Relaxed structures from a DFT study of the reaction InCH3(g) → InCH3* (adsorption of a growth species) on clean GaN(10-10)

They can include metastable forms and reference structures, such as a clean host or a free molecule. Learned potentials proposed many of the starting structures, and made any amorphous part.

A slab (CGa48H19InN48), relaxed in r2SCAN+rVV10 with the first 48 atoms held:
117
Lattice="12.7076 0 0 0 10.3482 0 0 0 25" pbc="T T F"
H 0 4.658 6
H 3.177 4.658 6
H 6.354 4.658 6
H 9.531 4.658 6
H 0 9.832 6
H 3.177 9.832 6
H 6.354 9.832 6
H 9.531 9.832 6
H 0 2.281 6.529
H 3.177 2.281 6.529
H 6.354 2.281 6.529
H 9.531 2.281 6.529
H 0 7.455 6.529
H 3.177 7.455 6.529
H 6.354 7.455 6.529
H 9.531 7.455 6.529
Ga 0 0 7.483
Ga 3.177 0 7.483
Ga 6.354 0 7.483
Ga 9.531 0 7.483
N 0 1.949 7.483
N 3.177 1.949 7.483
N 6.354 1.949 7.483
N 9.531 1.949 7.483
Ga 0 5.174 7.483
Ga 3.177 5.174 7.483
Ga 6.354 5.174 7.483
Ga 9.531 5.174 7.483
N 0 7.123 7.483
N 3.177 7.123 7.483
N 6.354 7.123 7.483
N 9.531 7.123 7.483
Ga 1.589 2.587 8.4
Ga 4.765 2.587 8.4
Ga 7.942 2.587 8.4
Ga 11.119 2.587 8.4
N 1.589 4.536 8.4
N 4.765 4.536 8.4
N 7.942 4.536 8.4
N 11.119 4.536 8.4
Ga 1.589 7.761 8.4
Ga 4.765 7.761 8.4
Ga 7.942 7.761 8.4
Ga 11.119 7.761 8.4
N 1.589 9.71 8.4
N 4.765 9.71 8.4
N 7.942 9.71 8.4
N 11.119 9.71 8.4
N 1.589 1.923 10.221
N 4.776 1.928 10.223
N 7.942 1.924 10.215
N 11.109 1.928 10.223
Ga 1.589 5.13 10.246
Ga 4.768 5.126 10.247
Ga 7.942 5.127 10.245
Ga 11.117 5.127 10.247
N 1.589 7.099 10.223
N 4.763 7.096 10.22
N 7.942 7.095 10.217
N 11.122 7.096 10.22
Ga 4.763 10.317 10.241
Ga 7.942 10.319 10.231
Ga 11.122 10.318 10.241
Ga 1.589 10.308 10.251
Ga 3.183 2.583 11.106
Ga 6.378 2.595 11.141
Ga 9.507 2.595 11.139
Ga 12.703 2.584 11.106
Ga 6.354 7.744 11.1
Ga 9.531 7.743 11.1
Ga -0.001 7.761 11.106
Ga 3.178 7.762 11.106
N 0.001 4.521 11.163
N 3.176 4.521 11.162
N 6.355 4.53 11.161
N 9.529 4.53 11.161
N 3.182 9.698 11.173
N 6.362 9.683 11.156
N 9.523 9.683 11.154
N 12.702 9.698 11.173
N 0.004 1.904 13
N 3.174 1.904 13
N 6.366 1.917 12.986
N 9.52 1.916 12.983
N 3.181 7.082 12.999
N 6.358 7.074 12.999
N 9.527 7.074 12.999
N 12.704 7.082 12.999
Ga 6.326 10.337 13.017
Ga 9.559 10.336 13.012
Ga 3.183 5.129 13.085
Ga 6.384 5.094 13.096
Ga 9.501 5.094 13.095
Ga 12.702 5.129 13.085
Ga 3.178 10.31 13.1
Ga 12.706 10.311 13.1
Ga 1.589 2.733 13.633
Ga 4.778 2.721 13.619
Ga 11.107 2.721 13.618
Ga 1.589 7.895 13.635
Ga 4.769 7.897 13.633
Ga 7.942 7.866 13.634
Ga 11.115 7.898 13.633
N 1.588 4.524 13.89
N 4.768 4.513 13.886
N 7.942 4.487 13.915
N 11.116 4.513 13.886
N 1.588 9.686 13.904
N 4.786 9.693 13.909
N 7.942 9.694 13.914
N 11.098 9.694 13.909
Ga 7.943 2.626 14.021
In 7.972 0.623 15.776
H 8.158 8.565 17.048
C 8.036 9.58 17.429
H 7.111 9.637 18.004
H 8.87 9.817 18.09

A slab (CGa48H19InN48), relaxed in r2SCAN+rVV10 with the first 48 atoms held:
117
Lattice="12.7076 0 0 0 10.3482 0 0 0 25" pbc="T T F"
H 0 4.658 6
H 3.177 4.658 6
H 6.354 4.658 6
H 9.531 4.658 6
H 0 9.832 6
H 3.177 9.832 6
H 6.354 9.832 6
H 9.531 9.832 6
H 0 2.281 6.529
H 3.177 2.281 6.529
H 6.354 2.281 6.529
H 9.531 2.281 6.529
H 0 7.455 6.529
H 3.177 7.455 6.529
H 6.354 7.455 6.529
H 9.531 7.455 6.529
Ga 0 0 7.483
Ga 3.177 0 7.483
Ga 6.354 0 7.483
Ga 9.531 0 7.483
N 0 1.949 7.483
N 3.177 1.949 7.483
N 6.354 1.949 7.483
N 9.531 1.949 7.483
Ga 0 5.174 7.483
Ga 3.177 5.174 7.483
Ga 6.354 5.174 7.483
Ga 9.531 5.174 7.483
N 0 7.123 7.483
N 3.177 7.123 7.483
N 6.354 7.123 7.483
N 9.531 7.123 7.483
Ga 1.589 2.587 8.4
Ga 4.765 2.587 8.4
Ga 7.942 2.587 8.4
Ga 11.119 2.587 8.4
N 1.589 4.536 8.4
N 4.765 4.536 8.4
N 7.942 4.536 8.4
N 11.119 4.536 8.4
Ga 1.589 7.761 8.4
Ga 4.765 7.761 8.4
Ga 7.942 7.761 8.4
Ga 11.119 7.761 8.4
N 1.589 9.71 8.4
N 4.765 9.71 8.4
N 7.942 9.71 8.4
N 11.119 9.71 8.4
N 1.595 1.928 10.224
N 4.765 1.923 10.215
N 7.937 1.928 10.223
N 11.119 1.925 10.223
Ga 1.586 5.131 10.243
Ga 4.765 5.135 10.238
Ga 7.945 5.131 10.242
N 1.587 7.096 10.22
N 4.765 7.098 10.22
N 7.944 7.096 10.22
N 11.119 7.096 10.222
Ga 1.588 10.313 10.244
Ga 4.765 10.309 10.244
Ga 7.943 10.313 10.244
Ga 11.119 10.307 10.246
Ga 11.119 5.131 10.252
Ga 0.004 2.585 11.107
Ga 3.195 2.578 11.13
Ga 6.336 2.577 11.129
Ga 9.527 2.585 11.107
Ga 0 7.76 11.108
Ga 3.175 7.767 11.101
Ga 6.356 7.767 11.101
Ga 9.531 7.76 11.108
N 0.003 4.522 11.173
N 3.179 4.518 11.153
N 6.352 4.518 11.151
N 9.528 4.522 11.174
N 0.001 9.696 11.164
N 3.175 9.698 11.159
N 6.355 9.698 11.159
N 9.53 9.696 11.164
N 0.001 1.907 13
N 3.189 1.906 12.995
N 6.343 1.906 12.992
N 9.53 1.907 13
Ga 3.172 5.132 13.036
Ga 6.359 5.133 13.034
N 0.001 7.074 13.001
N 3.171 7.08 12.988
N 6.36 7.08 12.988
N 9.53 7.074 13.001
Ga 0.006 5.127 13.101
Ga 9.524 5.127 13.102
Ga 0 10.307 13.087
Ga 3.174 10.311 13.084
Ga 6.357 10.311 13.083
Ga 9.531 10.307 13.087
Ga 1.602 2.714 13.631
Ga 7.928 2.713 13.63
Ga 11.119 2.724 13.637
Ga 1.588 7.904 13.632
Ga 4.766 7.895 13.622
Ga 7.943 7.904 13.632
Ga 11.119 7.898 13.635
N 4.766 4.531 13.843
Ga 4.766 2.585 13.888
N 1.608 4.51 13.907
N 7.921 4.51 13.908
N 11.119 4.515 13.904
N 1.587 9.692 13.894
N 4.766 9.683 13.877
N 7.943 9.692 13.894
N 11.119 9.689 13.891
In 4.796 3.983 16.046
H 3.929 6.422 16.803
H 5.709 6.413 16.768
C 4.822 5.869 17.102
H 4.843 5.774 18.185
